Relaxed structures from a DFT study of the reaction Hf(NMe2)4 → Hf(NMe2)3* + NMe2* (dissociative adsorption) on bare anatase TiO2(101)

They can include metastable forms and reference structures, such as a clean host or a free molecule. Learned potentials proposed many of the starting structures, and made any amorphous part.

A slab (C8H24HfN4O96Ti48), relaxed in r2SCAN+rVV10 with the first 36 atoms held:
181
Lattice="11.3252 0 0 0 10.2475 0 0 0 30" pbc="T T F"
O 3.773 1.525 6
O 7.548 1.525 6
O 11.323 1.525 6
O 1.885 6.649 6
O 5.661 6.649 6
O 9.436 6.649 6
O 1.886 3.627 6.66
O 5.661 3.627 6.66
O 9.436 3.627 6.66
O 3.773 8.751 6.66
O 7.548 8.751 6.66
O 11.323 8.751 6.66
Ti 3.774 3.12 6.878
Ti 7.549 3.12 6.878
Ti 11.324 3.12 6.878
Ti 1.886 8.243 6.878
Ti 5.661 8.243 6.878
Ti 9.436 8.243 6.878
Ti 3.773 0.345 7.408
Ti 7.548 0.345 7.408
Ti 11.323 0.345 7.408
O 3.773 5.083 7.402
O 7.548 5.083 7.402
O 11.323 5.083 7.402
Ti 1.885 5.469 7.408
Ti 5.66 5.469 7.408
Ti 9.435 5.469 7.408
O 1.886 10.207 7.402
O 5.661 10.207 7.402
O 9.436 10.207 7.402
O 3.773 2.171 8.378
O 7.549 2.171 8.378
O 11.324 2.171 8.378
O 1.886 7.295 8.378
O 5.661 7.295 8.378
O 9.436 7.295 8.378
O 5.661 5.042 9.449
O 1.886 5.04 9.454
O 9.435 5.04 9.455
O 3.771 10.165 9.451
O 7.551 10.165 9.451
O 11.323 10.16 9.469
Ti 11.324 1.648 10.319
Ti 3.774 1.675 10.32
Ti 7.548 1.675 10.32
Ti 1.881 6.789 10.306
Ti 5.661 6.803 10.319
Ti 9.44 6.789 10.306
O 1.886 2.066 10.371
O 5.661 2.073 10.368
O 9.436 2.066 10.371
O 3.77 7.196 10.371
O 7.552 7.197 10.37
O 11.324 7.196 10.379
O 3.773 3.564 10.947
O 7.549 3.564 10.948
O 11.324 3.564 10.934
O 5.661 8.69 10.943
Ti 1.878 3.932 11.01
Ti 9.443 3.932 11.01
Ti 5.661 3.955 10.989
O 1.884 8.688 10.953
O 9.438 8.688 10.953
Ti 3.768 9.075 10.99
Ti 7.555 9.075 10.99
Ti 11.324 9.069 11.045
O 3.773 0.617 11.844
O 7.549 0.617 11.844
O 1.876 5.735 11.839
O 5.661 5.742 11.837
O 9.446 5.735 11.839
O 11.324 0.621 11.861
O 1.864 3.525 12.972
O 9.458 3.526 12.972
O 5.662 3.55 12.96
O 3.771 8.673 12.958
O 7.551 8.673 12.958
O 11.324 8.669 13.007
Ti 3.774 0.216 13.804
Ti 7.548 0.216 13.804
Ti 11.324 0.183 13.829
Ti 1.88 5.331 13.759
Ti 5.662 5.344 13.803
Ti 9.442 5.33 13.759
O 3.774 5.732 13.833
O 7.549 5.731 13.833
O 1.883 0.601 13.877
O 5.661 0.587 13.872
O 9.439 0.601 13.877
O 11.324 5.712 13.894
O 3.781 2.086 14.425
O 7.541 2.086 14.424
O 5.661 7.217 14.422
O 11.324 2.08 14.53
Ti 5.661 2.498 14.482
O 1.884 7.205 14.451
O 9.438 7.205 14.451
Ti 3.765 7.606 14.47
Ti 7.558 7.607 14.47
Ti 1.886 2.456 14.556
Ti 9.436 2.456 14.557
Ti 11.323 7.583 14.603
O 1.942 4.27 15.313
O 9.381 4.27 15.313
O 5.661 4.26 15.352
O 3.749 9.378 15.351
O 7.573 9.378 15.351
O 11.324 9.397 15.386
O 5.662 2.024 16.434
O 3.803 7.149 16.416
O 7.52 7.149 16.416
O 1.992 2.073 16.512
O 9.329 2.073 16.513
O 11.322 7.194 16.516
O 11.324 4.415 17.132
Ti 1.863 3.927 17.236
Ti 9.461 3.927 17.237
Ti 5.662 3.848 17.392
O 3.776 4.232 17.422
O 7.547 4.233 17.422
Ti 11.324 8.899 17.38
Ti 3.781 8.984 17.358
Ti 7.542 8.984 17.359
O 1.871 9.424 17.441
O 5.661 9.36 17.358
O 9.451 9.424 17.442
Ti 5.661 1.075 17.929
Ti 3.786 6.203 17.913
Ti 7.537 6.203 17.914
Ti 1.9 1.03 18.106
Ti 9.423 1.03 18.108
O 1.917 5.741 18.083
O 9.406 5.741 18.084
O 3.801 0.565 18.174
O 7.521 0.565 18.175
O 11.324 0.648 18.243
O 5.661 5.687 18.171
Ti -0.001 6.091 18.201
O 5.662 2.669 18.816
O 1.512 2.916 18.763
O 9.811 2.916 18.763
O 3.781 7.814 18.784
O 7.541 7.814 18.785
O -0.001 7.814 18.872
Hf -0.001 2.484 20.143
N 11.324 4.877 20.108
N 1.835 0.996 20.225
N 9.488 0.996 20.225
H 1.02 9.28 20.261
H 10.302 9.28 20.262
H 2.093 4.932 20.368
H 9.229 4.933 20.369
H 2.78 9.35 20.35
H 8.543 9.35 20.352
H 3.095 2.686 20.481
H 8.228 2.686 20.482
H 3.887 1.13 20.738
H 7.436 1.13 20.739
H 1.302 6.478 20.703
H 10.023 6.478 20.706
C 1.856 9.844 20.671
C 9.467 9.844 20.672
C 1.204 5.388 20.802
C 10.12 5.388 20.803
C 2.952 1.685 20.885
C 8.371 1.685 20.886
H 1.82 9.78 21.765
H 9.503 9.781 21.765
H 1.197 5.156 21.866
H 10.127 5.154 21.867
H -0.001 0.53 21.985
H 2.769 1.762 21.964
H 8.555 1.762 21.964
N 0 2.644 22.211
C -0.001 1.293 22.759
H 0 4.578 23.097
H 0.885 1.116 23.388
H 10.439 1.117 23.389
C 0.001 3.527 23.358
H 0.884 3.347 23.99
H 10.444 3.347 23.992

A slab (C8H24HfN4O96Ti48), relaxed in r2SCAN+rVV10 with the first 36 atoms held:
181
Lattice="11.3252 0 0 0 10.2475 0 0 0 30" pbc="T T F"
O 3.773 1.525 6
O 7.548 1.525 6
O 11.323 1.525 6
O 1.886 6.649 6
O 5.661 6.649 6
O 9.436 6.649 6
O 1.886 3.627 6.66
O 5.661 3.627 6.66
O 9.436 3.627 6.66
O 3.773 8.751 6.66
O 7.548 8.751 6.66
O 11.323 8.751 6.66
Ti 3.774 3.12 6.878
Ti 7.549 3.12 6.878
Ti 11.324 3.12 6.878
Ti 1.886 8.243 6.878
Ti 5.661 8.243 6.878
Ti 9.436 8.243 6.878
Ti 3.773 0.345 7.408
Ti 7.548 0.345 7.408
Ti 11.323 0.345 7.408
O 3.773 5.083 7.402
O 7.548 5.083 7.402
O 11.324 5.083 7.402
Ti 1.885 5.469 7.408
Ti 5.66 5.469 7.408
Ti 9.435 5.469 7.408
O 1.886 10.207 7.402
O 5.661 10.207 7.402
O 9.436 10.207 7.402
O 3.774 2.171 8.378
O 7.549 2.171 8.378
O 11.324 2.171 8.378
O 1.886 7.295 8.378
O 5.661 7.295 8.378
O 9.436 7.295 8.378
O 5.662 5.043 9.448
O 1.887 5.041 9.454
O 9.436 5.041 9.455
O 3.771 10.164 9.452
O 7.55 10.165 9.453
O 11.323 10.16 9.47
Ti -0.001 1.646 10.318
Ti 3.775 1.674 10.32
Ti 7.549 1.674 10.32
Ti 1.881 6.791 10.305
Ti 5.661 6.805 10.318
Ti 9.441 6.789 10.305
O 1.886 2.066 10.371
O 5.662 2.072 10.369
O 9.437 2.066 10.372
O 3.769 7.197 10.369
O 7.552 7.197 10.37
O 11.323 7.196 10.378
O -0.001 3.565 10.933
O 3.774 3.564 10.946
O 7.55 3.565 10.945
O 5.661 8.691 10.945
Ti 1.879 3.932 11.008
Ti 9.445 3.932 11.011
Ti 5.662 3.957 10.985
O 1.883 8.688 10.955
O 9.438 8.689 10.955
Ti 3.767 9.075 10.99
Ti 7.554 9.075 10.991
Ti 11.322 9.068 11.049
O 3.772 0.616 11.844
O 7.552 0.617 11.846
O 1.875 5.736 11.838
O 5.659 5.743 11.836
O 9.444 5.736 11.839
O 0 0.62 11.862
O 1.867 3.529 12.971
O 9.458 3.528 12.971
O 5.665 3.553 12.957
O 3.771 8.67 12.961
O 7.55 8.671 12.962
O 11.322 8.668 13.009
Ti 0 0.179 13.829
Ti 3.776 0.213 13.805
Ti 7.55 0.216 13.805
Ti 1.878 5.334 13.756
Ti 5.66 5.347 13.801
Ti 9.44 5.332 13.759
O 3.771 5.732 13.833
O 7.546 5.734 13.832
O 1.885 0.596 13.881
O 5.663 0.586 13.871
O 9.44 0.599 13.88
O 11.322 5.715 13.891
O 3.782 2.088 14.414
O 7.543 2.086 14.427
O 5.659 7.216 14.431
O 0.002 2.082 14.52
Ti 5.662 2.497 14.473
O 1.882 7.206 14.453
O 9.436 7.206 14.456
Ti 3.764 7.606 14.475
Ti 7.556 7.607 14.475
Ti 1.888 2.457 14.551
Ti 9.44 2.457 14.555
Ti 11.322 7.581 14.611
O 1.931 4.272 15.314
O 5.657 4.261 15.349
O 9.378 4.273 15.313
O -0.001 9.396 15.389
O 3.754 9.376 15.353
O 7.574 9.376 15.354
O 5.649 2.027 16.42
O 3.792 7.144 16.425
O 7.52 7.146 16.425
O 1.997 2.075 16.507
O 9.355 2.078 16.505
O 0 7.189 16.521
O 11.313 4.425 17.142
Ti 1.855 3.932 17.231
Ti 9.451 3.933 17.238
Ti 5.656 3.851 17.382
O 3.771 4.232 17.425
O 7.542 4.241 17.407
Ti 0.011 8.885 17.379
Ti 3.777 8.98 17.363
Ti 7.54 8.979 17.362
O 5.661 9.35 17.367
O 1.872 9.424 17.438
O 9.46 9.411 17.448
Ti 5.66 1.074 17.908
Ti 3.78 6.203 17.927
Ti 7.533 6.205 17.926
O 7.525 0.57 18.126
Ti 1.896 1.037 18.098
Ti 9.428 1.008 18.083
O 1.915 5.73 18.113
O 9.4 5.737 18.113
O 3.8 0.567 18.153
O 0.006 0.651 18.248
O 5.657 5.685 18.18
Ti 11.322 6.083 18.232
O 1.48 2.915 18.744
O 5.672 2.665 18.802
O 9.761 2.915 18.775
O 3.773 7.816 18.793
O 7.545 7.818 18.795
O 0.032 7.814 18.879
Hf 11.283 2.484 20.12
N 11.322 4.906 20.119
N 9.492 0.957 20.19
N 1.874 1.055 20.23
H 3.236 2.685 20.214
H 1.141 9.31 20.226
H 10.534 9.364 20.292
H 8.038 2.492 20.406
H 2.088 4.782 20.425
H 9.244 5.061 20.536
H 7.419 0.847 20.579
H 3.961 1.121 20.577
H 10.101 6.604 20.613
H 2.859 9.457 20.57
C 3.075 1.744 20.736
H 8.821 9.254 20.675
C 1.881 9.923 20.736
C 8.273 1.501 20.797
C 10.184 5.532 20.832
C 9.715 9.882 20.779
C 1.218 5.269 20.868
H 1.398 6.353 20.859
H 3.016 1.953 21.808
H 1.67 9.882 21.812
H 9.945 9.982 21.849
H 8.375 1.55 21.883
H 1.136 4.945 21.912
H 10.304 5.438 21.913
N 11.201 2.538 22.188
H 9.323 3.529 22.225
H 1.552 1.388 22.749
C 10.084 3.138 22.898
C 0.767 1.99 23.189
H 10.417 3.967 23.542
H 9.599 2.402 23.557
H 1.239 2.78 23.794
H 0.213 1.345 23.888

A slab (C8H24HfN4O96Ti48), relaxed in r2SCAN+rVV10 with the first 36 atoms held:
181
Lattice="11.3252 0 0 0 10.2475 0 0 0 30" pbc="T T F"
O 3.773 1.525 6
O 7.548 1.525 6
O 11.323 1.525 6
O 1.885 6.649 6
O 5.661 6.649 6
O 9.436 6.649 6
O 1.886 3.627 6.66
O 5.661 3.627 6.66
O 9.436 3.627 6.66
O 3.773 8.751 6.66
O 7.548 8.751 6.66
O 11.323 8.751 6.66
Ti 3.774 3.12 6.878
Ti 7.549 3.12 6.878
Ti 11.324 3.12 6.878
Ti 1.886 8.243 6.878
Ti 5.661 8.243 6.878
Ti 9.436 8.243 6.878
Ti 3.773 0.345 7.408
Ti 7.548 0.345 7.408
Ti 11.323 0.345 7.408
O 3.773 5.083 7.402
O 7.548 5.083 7.402
O 11.323 5.083 7.402
Ti 1.885 5.469 7.408
Ti 5.66 5.469 7.408
Ti 9.435 5.469 7.408
O 1.886 10.207 7.402
O 5.661 10.207 7.402
O 9.436 10.207 7.402
O 3.773 2.171 8.378
O 7.549 2.171 8.378
O 11.324 2.171 8.378
O 1.886 7.295 8.378
O 5.661 7.295 8.378
O 9.436 7.295 8.378
O 1.885 5.043 9.453
O 5.66 5.042 9.452
O 9.436 5.039 9.454
O 0 10.163 9.454
O 3.773 10.16 9.46
O 7.548 10.163 9.45
Ti 3.774 1.64 10.312
Ti 0.001 1.671 10.321
Ti 7.543 1.672 10.32
Ti 1.888 6.803 10.315
Ti 5.66 6.798 10.32
Ti 9.437 6.785 10.309
O 1.888 2.07 10.371
O 5.658 2.069 10.372
O 9.435 2.066 10.37
O 3.773 7.193 10.374
O 7.552 7.192 10.371
O 11.323 7.194 10.372
O 0 3.563 10.937
O 3.772 3.567 10.947
O 7.546 3.563 10.939
O 1.884 8.687 10.948
O 5.663 8.687 10.946
O 9.437 8.689 10.944
Ti 1.894 3.945 10.985
Ti 5.651 3.95 10.99
Ti 9.435 3.931 11.007
Ti 3.775 9.058 11.049
Ti 7.552 9.073 10.989
Ti 11.32 9.076 10.995
O 3.771 0.61 11.845
O 7.551 0.61 11.844
O 11.32 0.615 11.848
O 1.892 5.742 11.848
O 5.655 5.743 11.846
O 9.442 5.731 11.842
O 1.861 3.548 12.961
O 9.439 3.52 12.967
O 5.674 3.55 12.956
O 0.005 8.661 12.967
O 3.773 8.652 12.989
O 7.546 8.657 12.96
Ti 3.776 0.137 13.799
Ti 7.537 0.198 13.805
Ti 11.322 0.203 13.815
Ti 5.658 5.334 13.803
Ti 9.439 5.307 13.767
Ti 1.895 5.353 13.782
O 1.884 0.581 13.864
O 5.66 0.57 13.86
O 9.434 0.581 13.865
O 0.003 5.708 13.873
O 3.775 5.713 13.881
O 7.551 5.704 13.863
O 3.775 2.09 14.363
O 7.537 2.071 14.428
O 9.438 7.201 14.421
O 0.002 2.066 14.48
Ti 9.428 2.437 14.544
Ti 1.91 2.46 14.454
Ti 5.641 2.47 14.464
O 1.883 7.201 14.461
O 5.667 7.199 14.454
Ti 7.556 7.595 14.478
Ti 11.316 7.601 14.487
Ti 3.779 7.56 14.664
O 9.438 4.246 15.325
O 1.933 4.246 15.358
O 5.638 4.236 15.355
O 3.775 9.388 15.373
O 7.555 9.357 15.355
O 11.308 9.372 15.359
O 2.003 2.017 16.411
O 5.594 1.989 16.395
O 7.562 7.122 16.431
O 11.303 7.156 16.444
O 9.364 2.008 16.474
O 3.787 7.143 16.513
O 0.005 4.27 17.248
Ti 9.438 3.839 17.257
Ti 1.877 3.918 17.282
Ti 5.658 3.862 17.351
O 7.567 4.205 17.361
Ti 3.783 8.82 17.373
Ti 7.504 8.926 17.365
Ti 0.013 8.953 17.383
O 5.648 9.307 17.411
O 1.884 9.373 17.351
O 9.447 9.376 17.429
O 3.756 4.212 17.537
Ti 1.977 1.007 17.852
Ti 5.621 1.06 17.896
Ti 7.561 6.16 17.933
Ti 11.304 6.173 17.935
O 7.503 0.54 18.124
Ti 9.354 0.943 18.073
O 3.775 0.581 18.193
O 1.815 5.638 18.188
O 5.725 5.647 18.163
O 9.444 5.668 18.152
O 0.048 0.579 18.25
Ti 3.77 6.062 18.501
O 1.618 2.628 18.818
O 5.736 2.644 18.763
O 9.675 2.783 18.756
O 0.037 7.798 18.802
O 7.553 7.777 18.799
O 3.7 7.856 18.9
Hf 11.283 2.228 20.056
H 3.866 3.509 20.066
H 1.71 9.954 20.084
N 9.509 0.806 20.198
N 3.889 5.604 20.34
H 10.649 9.273 20.329
H 8.023 2.308 20.408
H 8.914 9.05 20.57
H 8.914 4.319 20.694
C 4.209 4.257 20.778
C 9.759 9.722 20.761
H 7.503 0.68 20.856
C 8.346 1.383 20.884
H 5.294 4.135 20.899
N 10.951 3.969 21.047
H 9.867 5.784 20.976
C 1.827 0.011 21.132
H 3.776 7.553 21.103
H 0.968 5.599 21.249
H 2.901 0.167 21.313
C 9.741 4.732 21.272
C 4.012 6.545 21.434
N 1.043 1.184 21.458
H 1.672 4.002 21.521
C 0.774 4.604 21.674
H 1.514 9.378 21.717
H 3.745 4.054 21.751
H 5.034 6.535 21.839
H 9.905 9.798 21.846
H 8.575 1.584 21.939
H 9.458 4.725 22.334
H 3.336 6.265 22.254
H 0.63 4.725 22.759
C 1.065 1.423 22.886
H 0.462 2.296 23.141
H 2.089 1.597 23.252
H 0.667 0.562 23.445

A slab (C8H24HfN4O96Ti48), relaxed in r2SCAN+rVV10 with the first 36 atoms held:
181
Lattice="11.3252 0 0 0 10.2475 0 0 0 30" pbc="T T F"
O 3.773 1.525 6
O 7.548 1.525 6
O 11.323 1.525 6
O 1.885 6.649 6
O 5.661 6.649 6
O 9.436 6.649 6
O 1.886 3.627 6.66
O 5.661 3.627 6.66
O 9.436 3.627 6.66
O 3.773 8.751 6.66
O 7.548 8.751 6.66
O 11.323 8.751 6.66
Ti 3.774 3.12 6.878
Ti 7.549 3.12 6.878
Ti 11.324 3.12 6.878
Ti 1.886 8.243 6.878
Ti 5.661 8.243 6.878
Ti 9.436 8.243 6.878
Ti 3.773 0.345 7.408
Ti 7.548 0.345 7.408
Ti 11.323 0.345 7.408
O 3.773 5.083 7.402
O 7.548 5.083 7.402
O 11.323 5.083 7.402
Ti 1.885 5.469 7.408
Ti 5.66 5.469 7.408
Ti 9.435 5.469 7.408
O 1.886 10.207 7.402
O 5.661 10.207 7.402
O 9.436 10.207 7.402
O 3.773 2.171 8.378
O 7.549 2.171 8.378
O 11.324 2.171 8.378
O 1.886 7.295 8.378
O 5.661 7.295 8.378
O 9.436 7.295 8.378
O 1.886 5.043 9.454
O 5.66 5.042 9.453
O 9.435 5.038 9.455
O 0 10.164 9.453
O 3.773 10.16 9.461
O 7.547 10.163 9.45
Ti 3.775 1.64 10.312
Ti 0.001 1.672 10.321
Ti 7.543 1.672 10.319
Ti 1.887 6.803 10.315
Ti 5.66 6.796 10.32
Ti 9.437 6.784 10.309
O 1.888 2.07 10.371
O 5.659 2.069 10.372
O 9.435 2.067 10.369
O 3.772 7.192 10.376
O 7.552 7.191 10.372
O 11.323 7.193 10.372
O 0 3.563 10.939
O 3.772 3.567 10.948
O 7.547 3.562 10.943
O 1.884 8.687 10.948
O 5.663 8.687 10.946
O 9.437 8.689 10.943
Ti 1.895 3.944 10.985
Ti 5.651 3.95 10.992
Ti 9.435 3.932 11.006
Ti 3.775 9.059 11.05
Ti 7.552 9.073 10.988
Ti 11.32 9.077 10.994
O 3.773 0.612 11.846
O 7.551 0.61 11.843
O 11.32 0.616 11.847
O 1.892 5.74 11.849
O 5.655 5.742 11.848
O 9.442 5.73 11.843
O 1.865 3.544 12.961
O 5.67 3.549 12.959
O 9.441 3.519 12.97
O 0.004 8.663 12.964
O 3.773 8.654 12.989
O 7.544 8.658 12.958
Ti 3.778 0.138 13.801
Ti 7.537 0.199 13.803
Ti 11.322 0.204 13.815
Ti 5.657 5.333 13.806
Ti 9.439 5.306 13.769
Ti 1.895 5.351 13.781
O 1.886 0.583 13.861
O 5.661 0.573 13.858
O 9.434 0.582 13.866
O 0.002 5.703 13.877
O 3.774 5.71 13.884
O 7.55 5.704 13.861
O 3.776 2.088 14.38
O 7.538 2.071 14.427
O 9.438 7.202 14.413
O 0.001 2.066 14.483
Ti 9.427 2.438 14.544
Ti 1.91 2.459 14.456
Ti 5.643 2.471 14.467
O 1.883 7.201 14.452
O 5.666 7.198 14.456
Ti 7.556 7.594 14.474
Ti 11.316 7.602 14.482
Ti 3.777 7.561 14.663
O 9.431 4.244 15.33
O 1.935 4.243 15.357
O 5.644 4.236 15.359
O 3.779 9.388 15.373
O 7.553 9.357 15.352
O 11.314 9.373 15.356
O 1.985 2.012 16.417
O 5.616 1.991 16.402
O 7.569 7.121 16.424
O 11.305 7.157 16.433
O 9.358 2.005 16.484
O 3.768 7.146 16.511
O 0.005 4.274 17.232
Ti 9.442 3.831 17.262
Ti 1.869 3.914 17.277
Ti 5.655 3.859 17.358
O 7.572 4.188 17.388
Ti 3.787 8.821 17.378
Ti 7.506 8.928 17.359
Ti 0.015 8.951 17.383
O 5.653 9.315 17.404
O 1.888 9.364 17.359
O 9.445 9.377 17.421
O 3.752 4.203 17.525
Ti 1.964 1.001 17.856
Ti 5.629 1.062 17.902
Ti 7.561 6.159 17.924
Ti 11.304 6.174 17.92
O 7.512 0.541 18.135
Ti 9.369 0.941 18.076
O 5.724 5.651 18.139
O 9.447 5.666 18.141
O 0.044 0.556 18.246
O 3.774 0.584 18.173
O 1.815 5.638 18.169
Ti 3.769 6.056 18.49
O 1.587 2.619 18.828
O 5.708 2.647 18.779
O 9.737 2.783 18.766
O 0.03 7.791 18.795
O 7.549 7.773 18.791
O 3.747 7.849 18.902
H 3.716 3.484 19.902
Hf 11.289 2.182 20.105
N 9.514 0.778 20.223
N 3.801 5.551 20.312
H 8.932 8.98 20.335
H 3.051 1.098 20.446
H 8.047 2.297 20.444
H 9.069 4.383 20.403
H 10.679 9.266 20.403
C 3.78 4.166 20.744
C 9.711 9.653 20.711
H 7.473 0.657 20.773
C 8.326 1.339 20.881
H 10 5.698 21.137
H 3.912 7.48 21.118
C 9.702 4.645 21.248
H 2.582 9.818 21.217
C 2.539 0.666 21.307
N 10.858 3.766 21.327
H 4.693 3.926 21.306
N 1.179 1.155 21.407
H 2.921 3.988 21.403
C 3.902 6.445 21.446
H 9.663 9.635 21.806
H 8.507 1.481 21.954
H 4.819 6.239 22.014
H 3.055 6.291 22.13
H 3.121 0.942 22.2
H 9.1 4.577 22.167
H 0.711 5.164 22.392
C 0.327 4.138 22.487
H 1.174 3.465 22.612
C 0.596 0.756 22.675
H 10.904 1.145 22.782
H 0.552 9.91 22.784
H 11.047 4.105 23.406
H 1.187 1.147 23.518

A slab (C8H24HfN4O96Ti48), relaxed in r2SCAN+rVV10 with the first 36 atoms held:
181
Lattice="11.3252 0 0 0 10.2475 0 0 0 30" pbc="T T F"
O 3.773 1.525 6
O 7.548 1.525 6
O 11.323 1.525 6
O 1.885 6.649 6
O 5.661 6.649 6
O 9.436 6.649 6
O 1.886 3.627 6.66
O 5.661 3.627 6.66
O 9.436 3.627 6.66
O 3.773 8.751 6.66
O 7.548 8.751 6.66
O 11.323 8.751 6.66
Ti 3.774 3.12 6.878
Ti 7.549 3.12 6.878
Ti 11.324 3.12 6.878
Ti 1.886 8.243 6.878
Ti 5.661 8.243 6.878
Ti 9.436 8.243 6.878
Ti 3.773 0.345 7.408
Ti 7.548 0.345 7.408
Ti 11.323 0.345 7.408
O 3.773 5.083 7.402
O 7.548 5.083 7.402
O 11.323 5.083 7.402
Ti 1.885 5.469 7.408
Ti 5.66 5.469 7.408
Ti 9.435 5.469 7.408
O 1.886 10.207 7.402
O 5.661 10.207 7.402
O 9.436 10.207 7.402
O 3.773 2.171 8.378
O 7.549 2.171 8.378
O 11.324 2.171 8.378
O 1.886 7.295 8.378
O 5.661 7.295 8.378
O 9.436 7.295 8.378
O 1.884 5.043 9.453
O 5.661 5.042 9.452
O 9.435 5.037 9.455
O -0.001 10.164 9.452
O 3.774 10.161 9.46
O 7.547 10.164 9.45
Ti 3.775 1.638 10.311
Ti 0 1.673 10.321
Ti 7.543 1.673 10.32
Ti 1.887 6.802 10.315
Ti 5.659 6.797 10.321
Ti 9.437 6.784 10.311
O 1.888 2.07 10.371
O 5.659 2.069 10.372
O 9.434 2.068 10.369
O 3.772 7.191 10.376
O 7.552 7.19 10.373
O 11.323 7.193 10.372
O 3.772 3.568 10.947
O 7.547 3.562 10.945
O 11.324 3.563 10.941
O 1.884 8.687 10.945
O 5.664 8.687 10.944
O 9.437 8.689 10.942
Ti 1.895 3.944 10.985
Ti 5.65 3.95 10.991
Ti 9.435 3.933 11.008
Ti 7.553 9.073 10.988
Ti 11.32 9.077 10.991
Ti 3.775 9.057 11.051
O 3.774 0.612 11.845
O 7.551 0.61 11.844
O 11.317 0.617 11.845
O 1.892 5.74 11.849
O 5.656 5.74 11.847
O 9.442 5.729 11.844
O 1.865 3.544 12.961
O 5.67 3.546 12.958
O 9.44 3.518 12.975
O 0.004 8.665 12.96
O 3.773 8.653 12.984
O 7.544 8.657 12.957
Ti 3.777 0.138 13.798
Ti 7.538 0.198 13.802
Ti 11.322 0.208 13.812
Ti 1.897 5.35 13.782
Ti 5.657 5.332 13.806
Ti 9.439 5.304 13.774
O 1.885 0.586 13.857
O 5.661 0.572 13.861
O 9.432 0.584 13.869
O 0.002 5.705 13.875
O 3.774 5.707 13.885
O 7.551 5.7 13.862
O 3.776 2.087 14.385
O 7.538 2.07 14.429
O 5.668 7.198 14.444
O 9.436 7.202 14.411
O -0.001 2.066 14.489
Ti 9.425 2.441 14.55
Ti 1.91 2.46 14.458
Ti 5.643 2.472 14.466
O 1.883 7.199 14.458
Ti 7.556 7.593 14.473
Ti 11.317 7.602 14.474
Ti 3.779 7.56 14.664
O 9.435 4.245 15.338
O 11.314 9.376 15.349
O 1.929 4.242 15.356
O 5.649 4.236 15.36
O 7.558 9.349 15.353
O 3.773 9.387 15.364
O 1.982 2.015 16.419
O 5.623 1.99 16.403
O 7.552 7.105 16.43
O 11.281 7.167 16.422
O 9.347 2.01 16.495
O 3.797 7.144 16.505
O 0.003 4.279 17.241
Ti 9.444 3.828 17.277
Ti 1.874 3.926 17.281
O 1.884 9.379 17.345
Ti 5.651 3.84 17.361
O 7.568 4.193 17.395
Ti 3.784 8.832 17.378
Ti 7.51 8.925 17.358
Ti 0.019 8.96 17.373
O 5.659 9.313 17.4
O 9.446 9.38 17.421
O 3.764 4.19 17.508
Ti 1.965 1.011 17.861
Ti 5.633 1.047 17.896
Ti 7.568 6.155 17.937
Ti 11.308 6.184 17.905
O 7.515 0.533 18.142
Ti 9.371 0.941 18.083
O 1.826 5.676 18.094
O 0.042 0.561 18.243
O 3.777 0.582 18.159
O 5.713 5.624 18.224
O 9.441 5.67 18.155
Ti 3.803 6.059 18.466
O 1.592 2.635 18.832
O 5.716 2.629 18.78
O 9.764 2.785 18.779
O 0.047 7.796 18.786
O 7.551 7.772 18.793
O 3.714 7.87 18.886
Hf 11.312 2.14 20.122
N 9.515 0.765 20.228
H 4.733 3.786 20.307
N 3.545 5.52 20.257
H 8.87 8.985 20.3
H 3.162 1.238 20.431
H 9.211 4.427 20.423
H 10.624 9.214 20.376
H 8.092 2.322 20.474
H 2.288 7.171 20.6
C 9.668 9.625 20.69
H 7.47 0.693 20.773
C 8.341 1.348 20.894
C 3.987 4.306 20.904
H 1.583 5.589 20.995
C 2.507 6.188 21.015
H 3.14 3.623 21.066
H 2.803 9.873 21.083
C 2.665 0.705 21.242
N 1.267 1.076 21.327
C 9.766 4.574 21.347
N 10.886 3.648 21.438
H 10.11 5.62 21.375
H 9.614 9.586 21.784
H 4.42 4.54 21.887
H 8.526 1.466 21.97
H 2.81 6.302 22.064
H 3.193 0.964 22.173
H 9.073 4.442 22.191
C 0.685 0.544 22.548
H 0.684 9.692 22.563
H 10.976 0.88 22.674
C 0.237 3.852 22.712
H 1.141 3.247 22.775
H 0.522 4.905 22.843
H 1.248 0.888 23.428
H 10.905 3.593 23.555
